Relaxed structures: P4/nmm LaOCl(001) on F-43m GaAs(110)

4 cells of LaOCl(001) on 3 of GaAs(110), with [110] along [001]; the film is strained by +3.4% and −2.5% in the plane and −0.1% along its normal. The learned potential PET-MAD placed the film on the substrate, for up to three pairs of terminations. DFT then relaxed up to 6 Å on each side of the interface, with the rest of the substrate held and the rest of the film rigid, and the same atoms of each slab alone.

The interface (36 As, 24 Cl, 36 Ga, 24 La and 24 O atoms), relaxed in r2SCAN+rVV10:
144
Lattice="0 5.6497 0 -11.9848 0 0 0 0 57.6" pbc="T T F"
As -7.998 1.229 6.614
As -4.003 1.229 6.614
As -0.008 1.229 6.614
Ga -9.995 2.421 7.283
Ga -6 2.421 7.283
Ga -2.005 2.421 7.283
Ga -7.991 0.015 8.767
Ga -3.996 0.015 8.767
Ga -0.001 0.015 8.767
As -9.99 4.246 8.867
As -5.995 4.246 8.867
As -2 4.246 8.867
As -7.991 1.387 10.833
As -3.996 1.387 10.833
As -0.001 1.387 10.833
Ga -9.987 2.811 10.865
Ga -5.992 2.811 10.865
Ga -1.998 2.811 10.865
Ga -7.99 0 12.847
Ga -3.995 0 12.847
Ga 0 0 12.847
As -9.987 4.237 12.847
As -5.992 4.237 12.847
As -1.997 4.237 12.847
As -7.99 1.412 14.844
As -3.995 1.412 14.844
As 0 1.412 14.844
Ga -9.987 2.825 14.844
Ga -5.992 2.825 14.844
Ga -1.997 2.825 14.844
Ga -7.99 0 16.842
Ga -3.995 0 16.842
Ga 0 0 16.842
As -9.987 4.237 16.842
As -5.992 4.237 16.842
As -1.997 4.237 16.842
As -7.99 1.412 18.839
As -3.995 1.412 18.839
As 0 1.412 18.839
Ga -9.987 2.825 18.839
Ga -5.992 2.825 18.839
Ga -1.997 2.825 18.839
Ga -7.99 0 20.837
Ga -3.995 0 20.837
Ga 0 0 20.837
As -9.987 4.237 20.837
As -5.992 4.237 20.837
As -1.997 4.237 20.837
As -7.99 1.412 22.834
As -3.995 1.412 22.834
As 0 1.412 22.834
Ga -9.987 2.825 22.834
Ga -5.992 2.825 22.834
Ga -1.997 2.825 22.834
As -5.995 4.224 24.842
As -1.995 4.224 24.842
Ga -11.982 5.636 24.811
Ga -7.993 5.636 24.811
Ga -3.995 5.644 24.817
As -9.987 4.211 24.853
As -7.989 1.412 26.818
As -0.001 1.413 26.817
As -3.995 1.465 26.798
Ga -9.987 2.825 26.901
Ga -6.004 2.86 26.897
Ga -1.986 2.86 26.897
Ga -11.979 5.235 28.399
Ga -7.996 5.234 28.4
Ga -3.995 5.305 28.378
As -5.966 4.082 29.037
As -2.023 4.083 29.036
As -9.987 4.021 29.055
Cl -4.005 0.193 31.93
Cl -9.998 0.207 32.036
Cl -7.111 2.924 32.075
Cl -0.9 2.924 32.076
La -7.021 0.151 33.406
La -0.989 0.151 33.406
La -9.998 2.974 33.399
La -4.005 2.973 33.38
O -11.494 1.558 34.633
O -8.501 1.558 34.633
O -5.496 1.561 34.591
O -2.515 1.561 34.591
O -11.495 4.392 34.617
O -8.5 4.392 34.616
O -5.496 4.387 34.579
O -2.515 4.387 34.579
La -4.005 0.149 35.796
La -9.998 0.15 35.826
La -6.999 2.975 35.799
La -1.011 2.975 35.799
Cl -7.001 0.15 37.146
Cl -1.009 0.15 37.146
Cl -9.998 2.975 37.146
Cl -4.005 2.975 37.146
Cl -9.997 0.149 38.94
Cl -4.005 0.149 38.94
Cl -7.001 2.974 38.94
Cl -1.009 2.974 38.94
La -7.004 0.149 40.277
La -1.011 0.149 40.277
La -10 2.974 40.277
La -4.007 2.974 40.277
O -11.5 1.563 41.482
O -8.501 1.563 41.485
O -5.508 1.563 41.482
O -2.509 1.563 41.485
O -11.497 4.387 41.485
O -8.504 4.388 41.482
O -5.505 4.387 41.485
O -2.511 4.388 41.482
La -9.999 0.152 42.689
La -4.007 0.152 42.689
La -7.003 2.977 42.689
La -1.01 2.977 42.689
Cl -7.001 0.15 44.027
Cl -1.009 0.15 44.027
Cl -9.998 2.975 44.027
Cl -4.005 2.975 44.027
Cl -9.997 0.149 45.821
Cl -4.005 0.149 45.821
Cl -7.001 2.974 45.821
Cl -1.009 2.974 45.821
La -7.006 0.151 47.175
La -1.014 0.151 47.175
La -10.002 2.976 47.175
La -4.01 2.976 47.175
O -11.499 1.563 48.374
O -8.5 1.563 48.375
O -5.507 1.563 48.374
O -2.507 1.563 48.375
O -11.496 4.388 48.375
O -8.503 4.388 48.374
O -5.503 4.388 48.375
O -2.511 4.388 48.374
La -9.999 0.152 49.579
La -4.007 0.152 49.579
La -7.003 2.977 49.579
La -1.011 2.977 49.579
Cl -7.004 0.15 50.996
Cl -1.012 0.15 50.996
Cl -10 2.974 50.996
Cl -4.008 2.974 50.996

The strained slab of P4/nmm LaOCl(001) alone (24 Cl, 24 La and 24 O atoms), relaxed in r2SCAN+rVV10:
72
Lattice="0 5.6497 0 -11.9848 0 0 0 0 33.6" pbc="T T F"
Cl -9.998 0.16 7.314
Cl -4.005 0.16 7.314
Cl -7.003 2.985 7.314
Cl -1.012 2.983 7.314
La -7.003 0.162 8.715
La -1.011 0.162 8.714
La -9.999 2.987 8.715
La -4.007 2.986 8.715
O -11.497 1.572 9.92
O -8.5 1.573 9.92
O -5.504 1.573 9.919
O -2.508 1.573 9.92
O -11.496 4.397 9.92
O -8.501 4.398 9.92
O -5.505 4.397 9.92
O -2.509 4.398 9.92
La -10 0.162 11.124
La -4.006 0.161 11.125
La -7.002 2.986 11.125
La -1.01 2.986 11.124
Cl -7.002 0.16 12.463
Cl -1.01 0.16 12.463
Cl -9.999 2.985 12.463
Cl -4.006 2.985 12.463
Cl -9.998 0.159 14.257
Cl -4.006 0.159 14.257
Cl -7.002 2.984 14.257
Cl -1.01 2.984 14.257
La -7.005 0.16 15.595
La -1.012 0.16 15.595
La -10.001 2.984 15.595
La -4.008 2.984 15.595
O -11.501 1.573 16.8
O -8.502 1.573 16.802
O -5.509 1.573 16.8
O -2.509 1.573 16.802
O -11.498 4.398 16.802
O -8.505 4.398 16.8
O -5.506 4.398 16.802
O -2.512 4.398 16.8
La -10 0.162 18.007
La -4.008 0.162 18.007
La -7.004 2.987 18.007
La -1.012 2.987 18.007
Cl -7.002 0.16 19.345
Cl -1.01 0.16 19.345
Cl -9.999 2.985 19.345
Cl -4.006 2.985 19.345
Cl -9.998 0.159 21.138
Cl -4.006 0.159 21.138
Cl -7.002 2.984 21.138
Cl -1.01 2.984 21.138
La -7.007 0.161 22.492
La -1.015 0.161 22.492
La -10.003 2.986 22.492
La -4.011 2.986 22.492
O -11.501 1.574 23.692
O -8.501 1.573 23.692
O -5.508 1.574 23.692
O -2.508 1.573 23.692
O -11.497 4.398 23.692
O -8.504 4.398 23.692
O -5.504 4.398 23.692
O -2.512 4.398 23.692
La -10.001 0.162 24.897
La -4.008 0.162 24.897
La -7.004 2.987 24.897
La -1.012 2.987 24.897
Cl -7.005 0.16 26.313
Cl -1.013 0.16 26.313
Cl -10.001 2.985 26.313
Cl -4.009 2.985 26.313
